Relaxed surfaces of CuNi5Ge3 (P63/mcm)

Miller indices refer to the conventional cell with roughly a = 6.9 Å, c = 5.1 Å. A slab's termination, or an adsorbate's site, needn't be the most stable one. Unless it was free, the lattice is the bulk crystal's, which may come from another functional.

A (10-10) slab (4 Cu, 12 Ge and 20 Ni atoms), relaxed in RPBE:
36
Lattice="5.1487 0 0 0 7.0904 0 0 0 24.6652" pbc="T T F"
Ge 3.862 1.483 6.971
Ge 1.287 5.608 6.971
Ni 1.287 0.953 7.08
Ni 3.862 6.137 7.08
Ni 0 3.545 7.436
Ni 2.574 3.545 7.436
Cu 0 0 9.095
Cu 2.574 0 9.095
Ge 1.287 2.392 9.1
Ge 3.862 4.698 9.1
Ni 3.862 2.269 9.426
Ni 1.287 4.821 9.426
Ni 1.287 1.103 11.067
Ni 3.862 5.988 11.067
Ni 0 3.545 11.428
Ni 2.574 3.545 11.428
Ge 3.862 1.267 11.512
Ge 1.287 5.823 11.512
Ni 0 0 13.237
Ni 2.574 0 13.237
Ge 1.287 2.278 13.153
Ge 3.862 4.813 13.153
Ni 3.862 2.442 13.598
Ni 1.287 4.648 13.598
Ni 1.287 1.276 15.239
Ni 3.862 5.814 15.239
Ge 3.862 1.153 15.565
Cu 0 3.545 15.571
Cu 2.574 3.545 15.571
Ge 1.287 5.938 15.565
Ni 0 0 17.229
Ni 2.574 0 17.229
Ni 3.862 2.592 17.585
Ni 1.287 4.498 17.585
Ge 1.287 2.062 17.694
Ge 3.862 5.028 17.694

A (10-10) slab with H added as an adsorbate (8 Cu, 24 Ge, 1 H and 40 Ni atoms), relaxed in RPBE with the first 36 atoms held:
73
Lattice="5.1487 7.0904 0 -5.1487 7.0904 0 0 0 24.6652" pbc="T T F"
Ge -3.862 5.608 5.721
Ge 1.287 5.608 5.721
Ge -1.287 8.573 5.721
Ge 3.862 8.573 5.721
Ni -1.287 6.137 5.83
Ni 3.862 6.137 5.83
Ni -3.862 8.044 5.83
Ni 1.287 8.044 5.83
Ni -2.574 3.545 6.186
Ni 0 3.545 6.186
Ni 2.574 3.545 6.186
Ni 0 10.636 6.186
Cu 0 0 7.845
Cu -2.574 7.09 7.845
Cu 0 7.09 7.845
Cu 2.574 7.09 7.845
Ge 1.287 2.392 7.85
Ge -1.287 4.698 7.85
Ge 1.287 9.483 7.85
Ge -1.287 11.788 7.85
Ni -1.287 2.269 8.176
Ni 1.287 4.821 8.176
Ni -1.287 9.36 8.176
Ni 1.287 11.911 8.176
Ni -1.287 5.988 9.817
Ni 3.862 5.988 9.817
Ni -3.862 8.193 9.817
Ni 1.287 8.193 9.817
Ni -2.574 3.545 10.178
Ni 0 3.545 10.178
Ni 2.574 3.545 10.178
Ni 0 10.636 10.178
Ge -3.862 5.823 10.262
Ge 1.287 5.823 10.262
Ge -1.287 8.358 10.262
Ge 3.862 8.358 10.262
Ge 1.287 2.259 11.892
Ge -1.288 4.813 11.914
Ge 1.287 9.379 11.903
Ge -1.286 11.903 11.914
Ni -2.573 7.087 11.989
Ni 0.005 7.094 11.989
Ni 2.569 7.094 11.989
Ni 5.147 7.087 11.989
Ni 1.287 4.61 12.324
Ni 1.287 11.759 12.338
Ni -1.258 2.438 12.36
Ni -1.316 9.528 12.36
Ni -1.271 5.851 13.997
Ni 3.845 5.851 13.997
Ni -3.862 8.403 13.995
Ni 1.287 8.402 14.008
Ge 1.287 6.001 14.2
Cu -2.572 3.58 14.288
Ge -3.862 5.98 14.303
Cu -0.002 10.671 14.288
Cu 0.001 3.587 14.364
Cu 2.573 3.587 14.364
Ge -1.26 8.277 14.354
Ge 3.834 8.277 14.354
Ni 0.003 0.061 15.973
Ni 0.03 7.029 16.039
Ni 2.544 7.029 16.039
Ni -2.577 7.151 15.973
Ni 1.287 4.648 16.341
Ni 1.287 11.606 16.325
Ge 1.287 2.153 16.42
Ni -1.346 2.633 16.351
Ge -1.38 5.046 16.42
Ge 1.287 9.185 16.426
Ni -1.228 9.723 16.351
Ge -1.194 12.137 16.42
H 1.287 6.253 16.972

A (10-10) slab with H added as an adsorbate (8 Cu, 24 Ge, 1 H and 40 Ni atoms), relaxed in RPBE with the first 36 atoms held:
73
Lattice="5.1487 7.0904 0 -5.1487 7.0904 0 0 0 24.6652" pbc="T T F"
Ge -3.862 5.608 5.721
Ge 1.287 5.608 5.721
Ge -1.287 8.573 5.721
Ge 3.862 8.573 5.721
Ni -1.287 6.137 5.83
Ni 3.862 6.137 5.83
Ni -3.862 8.044 5.83
Ni 1.287 8.044 5.83
Ni -2.574 3.545 6.186
Ni 0 3.545 6.186
Ni 2.574 3.545 6.186
Ni 0 10.636 6.186
Cu 0 0 7.845
Cu -2.574 7.09 7.845
Cu 0 7.09 7.845
Cu 2.574 7.09 7.845
Ge 1.287 2.392 7.85
Ge -1.287 4.698 7.85
Ge 1.287 9.483 7.85
Ge -1.287 11.788 7.85
Ni -1.287 2.269 8.176
Ni 1.287 4.821 8.176
Ni -1.287 9.36 8.176
Ni 1.287 11.911 8.176
Ni -1.287 5.988 9.817
Ni 3.862 5.988 9.817
Ni -3.862 8.193 9.817
Ni 1.287 8.193 9.817
Ni -2.574 3.545 10.178
Ni 0 3.545 10.178
Ni 2.574 3.545 10.178
Ni 0 10.636 10.178
Ge -3.862 5.823 10.262
Ge 1.287 5.823 10.262
Ge -1.287 8.358 10.262
Ge 3.862 8.358 10.262
Ge 1.285 2.274 11.913
Ge -1.288 4.807 11.903
Ge 1.288 9.373 11.903
Ge -1.285 11.907 11.913
Ni 0 0 11.957
Ni -2.573 7.1 11.997
Ni 0 7.09 11.986
Ni 2.573 7.081 11.997
Ni 1.28 4.649 12.34
Ni -1.28 9.532 12.34
Ni -1.293 2.431 12.351
Ni 1.293 11.75 12.351
Ni -1.289 5.808 13.991
Ni 3.918 5.844 14.005
Ni -3.918 8.337 14.005
Ni 1.289 8.373 13.991
Cu -2.574 3.545 14.331
Cu -0.002 3.549 14.312
Cu 2.574 3.545 14.291
Ge -3.846 5.924 14.34
Ge 1.298 5.946 14.3
Ge -1.298 8.234 14.3
Ge 3.846 8.257 14.34
Cu 0.002 10.632 14.312
Ni -2.569 7.096 15.987
Ni 0 7.09 15.971
Ni 2.569 7.085 15.987
Ni 0 0 16.098
Ni 1.269 4.511 16.328
Ni -1.269 9.67 16.328
Ge 1.316 2.089 16.393
Ni -1.268 2.607 16.353
Ge -1.28 5.033 16.445
Ge 1.28 9.148 16.445
Ni 1.268 11.574 16.353
Ge -1.316 12.092 16.393
H 0 0 17.582

A (10-10) slab (8 Cu, 24 Ge and 40 Ni atoms), relaxed in RPBE with the first 36 atoms held:
72
Lattice="5.1487 7.0904 0 -5.1487 7.0904 0 0 0 24.6652" pbc="T T F"
Ge -3.862 5.608 5.721
Ge 1.287 5.608 5.721
Ge -1.287 8.573 5.721
Ge 3.862 8.573 5.721
Ni -1.287 6.137 5.83
Ni 3.862 6.137 5.83
Ni -3.862 8.044 5.83
Ni 1.287 8.044 5.83
Ni -2.574 3.545 6.186
Ni 0 3.545 6.186
Ni 2.574 3.545 6.186
Ni 0 10.636 6.186
Cu 0 0 7.845
Cu -2.574 7.09 7.845
Cu 0 7.09 7.845
Cu 2.574 7.09 7.845
Ge 1.287 2.392 7.85
Ge -1.287 4.698 7.85
Ge 1.287 9.483 7.85
Ge -1.287 11.788 7.85
Ni -1.287 2.269 8.176
Ni 1.287 4.821 8.176
Ni -1.287 9.36 8.176
Ni 1.287 11.911 8.176
Ni -1.287 5.988 9.817
Ni 3.862 5.988 9.817
Ni -3.862 8.193 9.817
Ni 1.287 8.193 9.817
Ni -2.574 3.545 10.178
Ni 0 3.545 10.178
Ni 2.574 3.545 10.178
Ni 0 10.636 10.178
Ge -3.862 5.823 10.262
Ge 1.287 5.823 10.262
Ge -1.287 8.358 10.262
Ge 3.862 8.358 10.262
Ge 1.287 2.28 11.899
Ge -1.288 4.811 11.907
Ge 1.287 9.369 11.907
Ge -1.286 11.901 11.907
Ni -5.148 7.089 11.985
Ni -2.575 7.089 11.985
Ni 0 7.096 11.99
Ni 2.575 7.096 11.99
Ni 1.287 4.651 12.349
Ni 1.287 11.743 12.344
Ni -1.274 2.437 12.35
Ni -1.301 9.527 12.35
Ni -1.278 5.82 13.992
Ni 3.852 5.82 13.992
Ni -3.862 8.371 13.984
Ni 1.287 8.375 14.003
Cu 0.001 3.548 14.323
Cu 2.573 3.548 14.323
Cu -2.576 3.552 14.315
Ge -3.862 5.944 14.312
Ge 1.287 5.952 14.308
Ge -1.28 8.25 14.326
Ge 3.854 8.25 14.326
Cu 0.001 10.643 14.315
Ni 0.001 0.009 15.976
Ni -2.575 7.1 15.976
Ni 0.005 7.09 15.995
Ni 2.569 7.09 15.995
Ni -1.304 2.604 16.34
Ni 1.287 4.526 16.33
Ni -1.271 9.695 16.34
Ni 1.287 11.599 16.336
Ge 1.287 2.079 16.421
Ge -1.294 5.038 16.443
Ge -1.28 12.128 16.443
Ge 1.287 9.161 16.452

A (10-10) slab with S added as an adsorbate (8 Cu, 24 Ge, 40 Ni and 1 S atoms), relaxed in RPBE with the first 36 atoms held:
73
Lattice="5.1487 7.0904 0 -5.1487 7.0904 0 0 0 24.6652" pbc="T T F"
Ge -3.862 5.608 5.721
Ge 1.287 5.608 5.721
Ge -1.287 8.573 5.721
Ge 3.862 8.573 5.721
Ni -1.287 6.137 5.83
Ni 3.862 6.137 5.83
Ni -3.862 8.044 5.83
Ni 1.287 8.044 5.83
Ni -2.574 3.545 6.186
Ni 0 3.545 6.186
Ni 2.574 3.545 6.186
Ni 0 10.636 6.186
Cu 0 0 7.845
Cu -2.574 7.09 7.845
Cu 0 7.09 7.845
Cu 2.574 7.09 7.845
Ge 1.287 2.392 7.85
Ge -1.287 4.698 7.85
Ge 1.287 9.483 7.85
Ge -1.287 11.788 7.85
Ni -1.287 2.269 8.176
Ni 1.287 4.821 8.176
Ni -1.287 9.36 8.176
Ni 1.287 11.911 8.176
Ni -1.287 5.988 9.817
Ni 3.862 5.988 9.817
Ni -3.862 8.193 9.817
Ni 1.287 8.193 9.817
Ni -2.574 3.545 10.178
Ni 0 3.545 10.178
Ni 2.574 3.545 10.178
Ni 0 10.636 10.178
Ge -3.862 5.823 10.262
Ge 1.287 5.823 10.262
Ge -1.287 8.358 10.262
Ge 3.862 8.358 10.262
Ge 1.287 2.276 11.892
Ge -1.283 4.818 11.919
Ge 1.287 9.367 11.911
Ge -1.291 11.908 11.919
Ni -2.571 7.074 12
Ni 0.007 7.11 11.98
Ni 2.568 7.11 11.98
Ni -0.004 14.165 12
Ni 1.287 4.645 12.345
Ni 1.287 11.737 12.316
Ni -1.236 2.443 12.353
Ni -1.338 9.534 12.353
Ni -1.216 5.857 14.008
Ni 3.791 5.857 14.008
Ni -3.862 8.4 13.987
Ni 1.287 8.388 14.027
Ge -3.862 5.991 14.243
Cu -2.566 3.585 14.269
Ge 1.287 5.991 14.274
Ge -1.272 8.271 14.338
Ge 3.846 8.271 14.338
Cu -0.009 10.675 14.269
Cu 0.012 3.575 14.37
Cu 2.562 3.575 14.37
Ni 0.01 0.017 15.964
Ni -2.585 7.107 15.964
Ni 0.001 7.079 16.101
Ni 2.574 7.079 16.101
Ni -1.328 2.61 16.343
Ni -1.246 9.701 16.343
Ni 1.287 11.674 16.288
Ge 1.287 2.092 16.438
Ni 1.287 4.543 16.423
Ge -1.378 5.014 16.392
Ge 1.287 9.251 16.374
Ge -1.197 12.105 16.392
S 1.287 6.313 17.765

A (10-10) slab with S added as an adsorbate (8 Cu, 24 Ge, 40 Ni and 1 S atoms), relaxed in RPBE with the first 36 atoms held:
73
Lattice="5.1487 7.0904 0 -5.1487 7.0904 0 0 0 24.6652" pbc="T T F"
Ge -3.862 5.608 5.721
Ge 1.287 5.608 5.721
Ge -1.287 8.573 5.721
Ge 3.862 8.573 5.721
Ni -1.287 6.137 5.83
Ni 3.862 6.137 5.83
Ni -3.862 8.044 5.83
Ni 1.287 8.044 5.83
Ni -2.574 3.545 6.186
Ni 0 3.545 6.186
Ni 2.574 3.545 6.186
Ni 0 10.636 6.186
Cu 0 0 7.845
Cu -2.574 7.09 7.845
Cu 0 7.09 7.845
Cu 2.574 7.09 7.845
Ge 1.287 2.392 7.85
Ge -1.287 4.698 7.85
Ge 1.287 9.483 7.85
Ge -1.287 11.788 7.85
Ni -1.287 2.269 8.176
Ni 1.287 4.821 8.176
Ni -1.287 9.36 8.176
Ni 1.287 11.911 8.176
Ni -1.287 5.988 9.817
Ni 3.862 5.988 9.817
Ni -3.862 8.193 9.817
Ni 1.287 8.193 9.817
Ni -2.574 3.545 10.178
Ni 0 3.545 10.178
Ni 2.574 3.545 10.178
Ni 0 10.636 10.178
Ge -3.862 5.823 10.262
Ge 1.287 5.823 10.262
Ge -1.287 8.358 10.262
Ge 3.862 8.358 10.262
Ge 1.239 2.277 11.882
Ge -1.237 4.808 11.932
Ge 1.287 9.363 11.918
Ge -1.241 11.927 11.911
Ni -2.547 7.035 11.992
Ni -5.135 7.099 12.022
Ni 0.016 7.134 12.022
Ni 2.588 7.073 11.963
Ni -1.467 9.574 12.337
Ni 1.271 11.744 12.309
Ni -1.293 2.413 12.35
Ni 1.441 4.634 12.367
Ni 3.824 5.794 14.043
Ni -3.757 8.405 13.972
Ni 1.435 8.372 14.028
Ni -1.192 5.804 14.054
Cu 0.043 3.542 14.243
Cu -2.537 3.59 14.234
Ge -3.709 5.984 14.246
Ge -1.178 8.215 14.219
Cu 0.039 10.622 14.176
Ge 1.339 5.949 14.316
Ge 3.953 8.249 14.355
Cu -2.548 10.644 14.59
Ni -5.053 6.982 15.896
Ni 0.058 7.126 16.006
Ni -2.515 7.298 15.987
Ni 2.625 7.106 16.055
Ni -0.885 9.543 16.236
Ni -1.319 2.801 16.313
Ni 1.417 11.58 16.277
Ge 1.121 2.111 16.39
Ni 0.888 4.548 16.418
Ge -1.016 11.97 16.407
Ge 1.469 9.166 16.465
Ge -1.424 5.213 16.582
S 2.355 5.595 17.721
